Relaxed structures from a DFT study of acetylacetone (enol) adsorbed on Si(100)-(2×1), with one OH and one H on each dimer, and every OH on the same side of the row

They can include metastable forms and reference structures, such as a clean host or a free molecule. Learned potentials proposed many of the starting structures, and made any amorphous part.

A slab (C5H32O6Si56), relaxed in r2SCAN+rVV10 with the first 32 atoms held:
99
Lattice="10.8715 0 0 0 10.8715 0 0 0 32" pbc="T T F"
H 0.806 0.806 5.006
H 6.239 0.804 5
H 1.912 1.912 5.006
H 7.35 1.914 5
H 3.524 3.524 5.006
H 8.957 3.522 5
H 4.63 4.63 5.006
H 10.068 4.632 5
H 0.804 6.239 5
H 6.242 6.242 5.006
H 7.348 7.348 5.006
H 1.914 7.35 5
H 3.522 8.957 5
H 8.959 8.959 5.006
H 4.632 10.068 5
H 10.066 10.066 5.006
Si 0 0 5.928
Si 5.436 0 5.928
Si 2.718 2.718 5.928
Si 8.154 2.718 5.928
Si 0 5.436 5.928
Si 5.436 5.436 5.928
Si 2.718 8.154 5.928
Si 8.154 8.154 5.928
Si 4.077 1.359 7.287
Si 9.513 1.359 7.287
Si 1.359 4.077 7.287
Si 6.795 4.077 7.287
Si 4.077 6.795 7.287
Si 9.513 6.795 7.287
Si 1.359 9.513 7.287
Si 6.795 9.513 7.287
Si 8.133 0.024 8.644
Si 5.463 2.701 8.644
Si 10.849 2.738 8.645
Si 8.173 5.406 8.642
Si 2.696 5.46 8.643
Si 0.027 8.138 8.644
Si 5.411 8.177 8.643
Si 2.731 10.849 8.646
Si 1.345 1.351 9.932
Si 4.082 4.085 9.922
Si 6.789 6.787 9.913
Si 9.523 9.525 9.922
Si 6.802 1.365 10.08
Si 9.509 4.069 10.082
Si 1.365 6.801 10.078
Si 4.071 9.513 10.077
Si 2.741 2.695 11.222
Si 8.181 8.126 11.204
Si 10.857 0.008 11.284
Si 5.433 5.443 11.258
Si 8.165 2.706 11.499
Si 0.005 5.432 11.459
Si 2.72 8.157 11.489
Si 5.441 10.87 11.459
Si 6.886 9.423 12.647
Si 4.018 1.416 12.727
Si 1.436 3.988 12.672
Si 6.73 4.146 12.724
Si 9.458 6.857 12.715
Si 1.288 9.58 12.744
Si 9.566 1.285 12.811
Si 4.145 6.739 12.764
Si 2.222 0.504 13.947
Si 4.928 3.231 13.922
Si 3.192 4.915 13.926
Si 7.654 5.946 13.918
Si 5.97 7.681 13.936
Si 10.363 8.647 13.946
Si 0.529 2.237 13.964
Si 8.608 10.318 13.977
H 2.603 0.145 15.348
H 5.276 2.893 15.335
H 8.023 5.587 15.317
H 10.726 8.255 15.343
O 0.161 2.741 15.506
O 2.605 5.226 15.461
O 5.603 8.183 15.483
O 7.989 10.524 15.493
H 0.661 3.507 15.811
H 6.181 8.895 15.79
H 8.158 0.5 15.979
H 3.106 5.854 15.99
H 5.887 0.843 16.645
O 8.233 1.959 16.752
H 9.228 3.254 16.875
O 9.347 4.181 17.245
C 7.207 2.359 17.363
H 8.368 6.615 17.541
C 6.059 1.413 17.558
C 8.219 4.527 17.821
H 5.147 1.926 17.854
C 7.144 3.673 17.902
H 6.332 0.7 18.341
H 6.243 4.008 18.394
C 8.216 5.909 18.362
H 7.283 6.141 18.867
H 9.053 6.036 19.052

A slab (C5H32O6Si56), relaxed in r2SCAN+rVV10 with the first 32 atoms held:
99
Lattice="10.8715 0 0 0 10.8715 0 0 0 32" pbc="T T F"
H 0.806 0.806 5.006
H 6.239 0.804 5
H 1.912 1.912 5.006
H 7.35 1.914 5
H 3.524 3.524 5.006
H 8.957 3.522 5
H 4.63 4.63 5.006
H 10.068 4.632 5
H 0.804 6.239 5
H 6.242 6.242 5.006
H 7.348 7.348 5.006
H 1.914 7.35 5
H 3.522 8.957 5
H 8.959 8.959 5.006
H 4.632 10.068 5
H 10.066 10.066 5.006
Si 0 0 5.928
Si 5.436 0 5.928
Si 2.718 2.718 5.928
Si 8.154 2.718 5.928
Si 0 5.436 5.928
Si 5.436 5.436 5.928
Si 2.718 8.154 5.928
Si 8.154 8.154 5.928
Si 4.077 1.359 7.287
Si 9.513 1.359 7.287
Si 1.359 4.077 7.287
Si 6.795 4.077 7.287
Si 4.077 6.795 7.287
Si 9.513 6.795 7.287
Si 1.359 9.513 7.287
Si 6.795 9.513 7.287
Si 8.128 0.024 8.642
Si 5.448 2.696 8.646
Si 10.85 2.742 8.643
Si 8.179 5.42 8.645
Si 2.695 5.456 8.645
Si 0.02 8.123 8.641
Si 5.414 8.178 8.643
Si 2.745 10.856 8.643
Si 1.37 1.372 9.921
Si 4.061 4.069 9.933
Si 6.798 6.803 9.924
Si 9.505 9.502 9.91
Si 6.787 1.359 10.076
Si 9.518 4.083 10.079
Si 1.354 6.785 10.081
Si 4.083 9.519 10.079
Si 5.455 5.413 11.224
Si 0.028 10.841 11.197
Si 2.701 2.726 11.285
Si 8.15 8.162 11.259
Si 5.438 0.004 11.49
Si 8.156 2.716 11.458
Si 0.009 5.422 11.499
Si 2.723 8.148 11.457
Si 9.602 1.265 12.638
Si 4.006 1.428 12.745
Si 6.732 4.133 12.729
Si 4.15 6.705 12.676
Si 9.447 6.863 12.723
Si 1.303 9.573 12.709
Si 1.407 3.999 12.813
Si 6.862 9.458 12.766
Si 2.211 0.488 13.941
Si 7.643 5.95 13.921
Si 5.908 7.634 13.927
Si 10.373 8.662 13.914
Si 8.691 10.399 13.934
Si 0.452 2.152 13.972
Si 4.934 3.226 13.951
Si 3.235 4.957 13.969
H 2.569 0.096 15.339
H 7.99 5.615 15.334
H 10.75 8.304 15.311
H 5.317 2.864 15.352
O 8.339 0.039 15.482
O 10.698 2.333 15.489
O 2.847 5.463 15.506
O 5.326 7.947 15.463
H 8.924 0.751 15.777
H 3.351 6.222 15.822
H 10.852 3.178 15.988
H 5.823 8.584 15.985
H 8.535 3.491 16.546
O 0.016 4.618 16.769
H 0.959 5.936 16.912
C 9.828 4.988 17.342
O 1.044 6.87 17.278
C 8.701 4.011 17.49
H 10.833 9.276 17.528
H 7.779 4.488 17.816
C 10.762 7.186 17.82
C 9.711 6.3 17.876
H 8.991 3.257 18.227
H 8.785 6.609 18.338
C 10.7 8.57 18.351
H 9.751 8.768 18.843
H 0.651 8.734 19.05

A slab (C5H32O6Si56), relaxed in r2SCAN+rVV10 with the first 32 atoms held:
99
Lattice="10.8715 0 0 0 10.8715 0 0 0 32" pbc="T T F"
H 0.806 0.806 5.006
H 6.239 0.804 5
H 1.912 1.912 5.006
H 7.35 1.914 5
H 3.524 3.524 5.006
H 8.957 3.522 5
H 4.63 4.63 5.006
H 10.068 4.632 5
H 0.804 6.239 5
H 6.242 6.242 5.006
H 7.348 7.348 5.006
H 1.914 7.35 5
H 3.522 8.957 5
H 8.959 8.959 5.006
H 4.632 10.068 5
H 10.066 10.066 5.006
Si 0 0 5.928
Si 5.436 0 5.928
Si 2.718 2.718 5.928
Si 8.154 2.718 5.928
Si 0 5.436 5.928
Si 5.436 5.436 5.928
Si 2.718 8.154 5.928
Si 8.154 8.154 5.928
Si 4.077 1.359 7.287
Si 9.513 1.359 7.287
Si 1.359 4.077 7.287
Si 6.795 4.077 7.287
Si 4.077 6.795 7.287
Si 9.513 6.795 7.287
Si 1.359 9.513 7.287
Si 6.795 9.513 7.287
Si 8.129 0.022 8.643
Si 5.449 2.693 8.645
Si 10.851 2.743 8.644
Si 8.182 5.42 8.643
Si 2.694 5.456 8.644
Si 0.018 8.125 8.643
Si 5.414 8.18 8.643
Si 2.744 10.858 8.644
Si 1.369 1.372 9.925
Si 4.062 4.066 9.928
Si 6.805 6.807 9.918
Si 9.503 9.504 9.918
Si 6.788 1.356 10.078
Si 9.521 4.085 10.08
Si 1.351 6.785 10.081
Si 4.082 9.521 10.078
Si 5.464 5.413 11.205
Si 0.023 10.846 11.206
Si 2.704 2.727 11.286
Si 8.149 8.16 11.269
Si 5.438 0 11.493
Si 8.158 2.718 11.455
Si 0.008 5.426 11.505
Si 2.719 8.151 11.453
Si 4.159 6.705 12.648
Si 9.594 1.269 12.65
Si 4.008 1.426 12.745
Si 6.736 4.14 12.715
Si 9.445 6.865 12.739
Si 1.296 9.569 12.712
Si 1.409 4 12.814
Si 6.858 9.452 12.778
Si 2.211 0.484 13.937
Si 4.94 3.231 13.932
Si 3.248 4.966 13.944
Si 7.645 5.936 13.938
Si 5.903 7.62 13.93
Si 10.372 8.664 13.939
Si 8.681 10.402 13.947
Si 0.452 2.149 13.974
H 2.563 0.069 15.328
H 5.342 2.888 15.328
H 7.993 5.564 15.345
H 10.752 8.307 15.341
O 8.306 0.063 15.48
O 10.702 2.347 15.497
O 2.897 5.519 15.477
O 5.275 7.91 15.455
H 8.913 0.75 15.789
H 3.46 6.252 15.756
H 5.731 8.563 15.994
H 0.519 2.416 16.2
O 1.933 2.429 17.145
H 0.828 4.777 17.109
H 3.195 1.505 17.15
O 4.169 1.343 17.381
H 6.621 2.256 17.41
C 2.383 3.463 17.717
C 4.587 2.46 17.933
C 1.442 4.593 17.99
C 3.74 3.528 18.131
C 6.023 2.456 18.303
H 1.963 5.506 18.268
H 4.122 4.43 18.585
H 6.327 3.402 18.744
H 0.778 4.297 18.808
H 6.219 1.642 19.004

A slab (C5H32O6Si56), relaxed in r2SCAN+rVV10 with the first 32 atoms held:
99
Lattice="10.8715 0 0 0 10.8715 0 0 0 32" pbc="T T F"
H 0.806 0.806 5.006
H 6.239 0.804 5
H 1.912 1.912 5.006
H 7.35 1.914 5
H 3.524 3.524 5.006
H 8.957 3.522 5
H 4.63 4.63 5.006
H 10.068 4.632 5
H 0.804 6.239 5
H 6.242 6.242 5.006
H 7.348 7.348 5.006
H 1.914 7.35 5
H 3.522 8.957 5
H 8.959 8.959 5.006
H 4.632 10.068 5
H 10.066 10.066 5.006
Si 0 0 5.928
Si 5.436 0 5.928
Si 2.718 2.718 5.928
Si 8.154 2.718 5.928
Si 0 5.436 5.928
Si 5.436 5.436 5.928
Si 2.718 8.154 5.928
Si 8.154 8.154 5.928
Si 4.077 1.359 7.287
Si 9.513 1.359 7.287
Si 1.359 4.077 7.287
Si 6.795 4.077 7.287
Si 4.077 6.795 7.287
Si 9.513 6.795 7.287
Si 1.359 9.513 7.287
Si 6.795 9.513 7.287
Si 8.132 0.024 8.644
Si 5.463 2.702 8.643
Si 10.847 2.741 8.642
Si 8.166 5.414 8.646
Si 2.697 5.46 8.643
Si 0.026 8.138 8.645
Si 5.413 8.174 8.645
Si 2.738 10.84 8.641
Si 1.351 1.347 9.911
Si 4.088 4.088 9.921
Si 6.779 6.786 9.933
Si 9.516 9.52 9.925
Si 6.801 1.364 10.079
Si 9.505 4.076 10.076
Si 1.364 6.801 10.08
Si 4.072 9.502 10.082
Si 2.746 2.686 11.197
Si 8.173 8.13 11.225
Si 10.868 0.008 11.26
Si 5.419 5.443 11.285
Si 8.156 2.721 11.491
Si 0.003 5.434 11.458
Si 2.727 8.139 11.5
Si 5.441 10.864 11.458
Si 1.449 3.981 12.636
Si 4.021 1.417 12.709
Si 6.725 4.145 12.744
Si 9.451 6.85 12.73
Si 6.868 9.422 12.678
Si 1.294 9.58 12.725
Si 9.581 1.303 12.768
Si 4.125 6.715 12.813
Si 2.221 0.507 13.916
Si 0.539 2.245 13.935
Si 4.93 3.204 13.94
Si 10.361 8.666 13.922
Si 8.626 10.351 13.928
Si 3.17 4.866 13.971
Si 7.652 5.943 13.952
Si 5.952 7.674 13.97
H 2.598 0.149 15.314
H 5.288 2.813 15.339
H 10.707 8.332 15.336
H 8.034 5.581 15.352
O 0.191 2.76 15.483
O 2.543 5.04 15.487
O 5.559 8.179 15.506
O 8.043 10.663 15.464
H 0.781 3.469 15.775
H 6.062 8.937 15.825
H 8.544 0.423 15.989
H 2.698 5.882 15.99
H 0.373 6.195 16.526
O 2.731 7.315 16.776
H 3.665 8.635 16.928
C 1.667 7.677 17.348
O 3.746 9.568 17.299
C 0.542 6.694 17.48
H 2.65 1.095 17.563
H 10.492 7.162 17.82
C 2.591 9.874 17.842
C 1.543 8.983 17.891
H 0.837 5.924 18.199
C 2.521 0.383 18.382
H 0.615 9.286 18.353
H 1.571 0.573 18.875
H 3.343 0.548 19.082

A slab (C5H32O6Si56), relaxed in r2SCAN+rVV10 with the first 32 atoms held:
99
Lattice="10.8715 0 0 0 10.8715 0 0 0 32" pbc="T T F"
H 0.806 0.806 5.006
H 6.239 0.804 5
H 1.912 1.912 5.006
H 7.35 1.914 5
H 3.524 3.524 5.006
H 8.957 3.522 5
H 4.63 4.63 5.006
H 10.068 4.632 5
H 0.804 6.239 5
H 6.242 6.242 5.006
H 7.348 7.348 5.006
H 1.914 7.35 5
H 3.522 8.957 5
H 8.959 8.959 5.006
H 4.632 10.068 5
H 10.066 10.066 5.006
Si 0 0 5.928
Si 5.436 0 5.928
Si 2.718 2.718 5.928
Si 8.154 2.718 5.928
Si 0 5.436 5.928
Si 5.436 5.436 5.928
Si 2.718 8.154 5.928
Si 8.154 8.154 5.928
Si 4.077 1.359 7.287
Si 9.513 1.359 7.287
Si 1.359 4.077 7.287
Si 6.795 4.077 7.287
Si 4.077 6.795 7.287
Si 9.513 6.795 7.287
Si 1.359 9.513 7.287
Si 6.795 9.513 7.287
Si 8.125 0.028 8.638
Si 5.452 2.699 8.648
Si 10.861 2.737 8.644
Si 8.164 5.422 8.642
Si 2.699 5.455 8.645
Si 0.027 8.125 8.641
Si 5.418 8.166 8.646
Si 2.739 10.858 8.644
Si 1.382 1.377 9.946
Si 4.07 4.076 9.939
Si 9.508 9.511 9.898
Si 9.511 4.083 10.049
Si 6.78 6.781 9.952
Si 6.788 1.362 10.08
Si 1.366 6.787 10.081
Si 4.077 9.511 10.061
Si 8.161 8.156 11.233
Si 0.01 10.854 11.207
Si 2.737 2.736 11.305
Si 5.426 5.402 11.289
Si 8.167 2.73 11.449
Si 10.862 5.421 11.457
Si 2.734 8.152 11.464
Si 5.425 10.862 11.466
Si 9.582 1.273 12.666
Si 6.766 4.143 12.749
Si 4.162 6.74 12.746
Si 9.467 6.879 12.701
Si 6.869 9.45 12.716
Si 1.292 9.578 12.695
Si 4.017 1.404 12.757
Si 1.37 3.989 12.754
Si 2.202 0.475 13.942
Si 7.702 5.961 13.93
Si 10.37 8.674 13.916
Si 8.665 10.38 13.92
Si 0.445 2.16 13.97
Si 5.964 7.664 13.959
Si 5.411 2.758 14.09
Si 2.754 5.37 14.055
H 6.355 1.818 14.769
O 1.675 6.331 14.86
O 3.477 4.548 15.294
H 8.133 5.618 15.317
H 2.025 7.094 15.33
H 10.701 8.357 15.338
H 2.535 10.867 15.314
O 10.686 2.432 15.477
O 5.47 8.082 15.494
O 8.228 10.799 15.474
C 4.52 3.601 15.612
H 8.759 0.636 15.855
H 5.909 5.239 15.92
H 6.047 8.698 15.958
H 0.411 2.861 16.122
C 3.932 2.476 16.417
H 4.566 1.606 16.542
H 2.24 4.185 16.491
C 5.545 4.362 16.453
H 6.396 3.728 16.707
O 1.846 3.479 17.044
C 2.754 2.45 17.059
H 5.069 4.695 17.38
H 1.317 0.929 17.454
H 2.982 0.492 17.878
C 2.259 1.304 17.866
H 2.061 1.625 18.891
